Relaxed point defects in Ga4Se3S (P63mc)

Each is one defect in a periodic cell, named by the atoms that it adds and removes. Nearby atoms may have rearranged, and its site needn't be the most stable one. Unless it was free, the lattice is the bulk crystal's, which may come from another functional.

S in place of one Ga atom (Ga71S19Se54, charge -2, atomic moments summing to 0.6 μB), loosely relaxed in r2SCAN+rVV10:
144
Lattice="11.136 0 0 5.568 9.6441 0 0 0 31.9065" pbc="T T T"
S 5.58 9.003 1.678
Ga 5.599 3.285 2.339
Ga 7.474 6.623 2.349
Ga 14.859 6.624 2.337
Ga 7.509 0 2.355
Ga 9.433 3.22 2.418
Ga 12.909 3.225 2.42
Ga 11.16 6.448 2.366
Ga 9.249 9.641 2.369
S 3.747 2.19 3.302
S 7.455 2.188 3.297
S 9.298 5.391 3.311
S 13.031 5.395 3.306
S 5.594 5.465 3.257
S 11.167 8.636 3.269
S 11.176 2.333 3.53
S 7.748 8.501 3.603
S 14.606 8.518 3.574
Se 0.01 0.014 6.463
Se 3.73 0.036 6.503
Se 7.427 0.032 6.506
Se 1.88 3.234 6.489
Se 5.579 3.241 6.496
Se 9.282 3.236 6.49
Se 3.727 6.439 6.502
Se 7.43 6.443 6.496
Se 11.147 6.452 6.486
Ga 11.148 2.156 7.628
Ga 7.431 8.597 7.639
Ga 14.863 8.595 7.642
Ga 3.729 2.173 7.671
Ga 7.43 2.172 7.668
Ga 5.58 5.374 7.672
Ga 9.291 5.377 7.651
Ga 12.999 5.373 7.653
Ga 11.144 8.591 7.66
Ga 3.727 2.166 10.098
Ga 7.429 2.164 10.096
Ga 11.147 2.159 10.065
Ga 5.576 5.374 10.1
Ga 9.292 5.377 10.083
Ga 12.998 5.376 10.084
Ga 7.433 8.593 10.073
Ga 11.144 8.59 10.088
Ga 14.857 8.592 10.075
Se 3.719 0.017 11.282
Se 7.436 0.015 11.283
Se 11.146 0.021 11.272
Se 5.581 3.237 11.305
Se 9.298 3.233 11.276
Se 12.996 3.233 11.279
Se 11.147 6.45 11.286
Se 7.439 6.455 11.279
Se 14.853 6.454 11.283
Se 1.828 1.049 14.616
Se 5.542 1.05 14.619
Se 9.255 1.049 14.614
Se 3.685 4.265 14.62
Se 7.399 4.264 14.618
Se 11.111 4.263 14.618
Se 5.541 7.482 14.615
Se 9.253 7.481 14.618
Se 12.967 7.48 14.617
Ga 5.541 3.192 15.795
Ga 9.253 3.189 15.794
Ga 12.964 3.19 15.795
Ga 7.394 6.408 15.793
Ga 11.109 6.407 15.792
Ga 14.822 6.408 15.794
Ga 9.251 9.623 15.794
Ga 12.967 9.622 15.794
Ga 16.675 9.622 15.795
Ga 5.542 3.191 18.23
Ga 9.252 3.188 18.229
Ga 12.963 3.19 18.23
Ga 7.394 6.407 18.229
Ga 11.11 6.406 18.228
Ga 14.821 6.407 18.23
Ga 9.252 9.621 18.23
Ga 12.966 9.621 18.23
Ga 16.675 9.621 18.23
S 1.828 1.048 19.244
S 5.542 1.048 19.243
S 9.253 1.048 19.247
S 3.685 4.263 19.242
S 7.398 4.264 19.243
S 11.107 4.264 19.243
S 5.54 7.479 19.245
S 9.252 7.477 19.242
S 12.966 7.479 19.244
Se 5.555 3.206 22.545
Se 9.27 3.202 22.555
Se 12.976 3.204 22.557
Se 7.411 6.417 22.56
Se 11.124 6.416 22.558
Se 14.835 6.418 22.556
Se 9.267 9.63 22.556
Se 12.982 9.63 22.553
Se 16.691 9.631 22.558
Ga 1.845 1.061 23.749
Ga 5.559 1.066 23.739
Ga 9.268 1.061 23.749
Ga 3.701 4.273 23.746
Ga 7.412 4.271 23.746
Ga 11.124 4.277 23.756
Ga 5.555 7.489 23.751
Ga 9.27 7.49 23.753
Ga 12.98 7.49 23.752
Ga 1.846 1.059 26.178
Ga 5.554 1.064 26.167
Ga 9.26 1.058 26.18
Ga 3.698 4.266 26.176
Ga 7.406 4.265 26.177
Ga 11.123 4.274 26.189
Ga 5.554 7.481 26.181
Ga 9.269 7.488 26.185
Ga 12.975 7.489 26.184
Se 7.411 6.405 27.345
Se 14.831 6.405 27.343
Se 9.273 9.637 27.342
Se 12.967 9.636 27.344
Se 16.689 9.629 27.339
Se 5.551 3.197 27.352
Se 9.262 3.198 27.351
Se 12.98 3.197 27.352
Se 11.121 6.417 27.36
Se 7.561 8.547 30.441
Se 14.762 8.549 30.414
Se 11.169 2.158 30.594
Se 9.328 5.341 30.645
Se 13.006 5.341 30.649
Se 3.734 2.177 30.659
Se 7.46 2.182 30.653
Se 5.596 5.418 30.673
Se 11.169 8.607 30.663
Ga 5.589 9.536 31.467
Ga 3.712 0.017 31.829
Ga 7.496 0.019 31.818
Ga 5.599 3.258 31.826
Ga 11.168 6.444 31.833
Ga 7.49 6.504 31.823
Ga 14.844 6.518 31.815
Ga 1.862 3.21 31.886
Ga 9.341 3.209 31.881
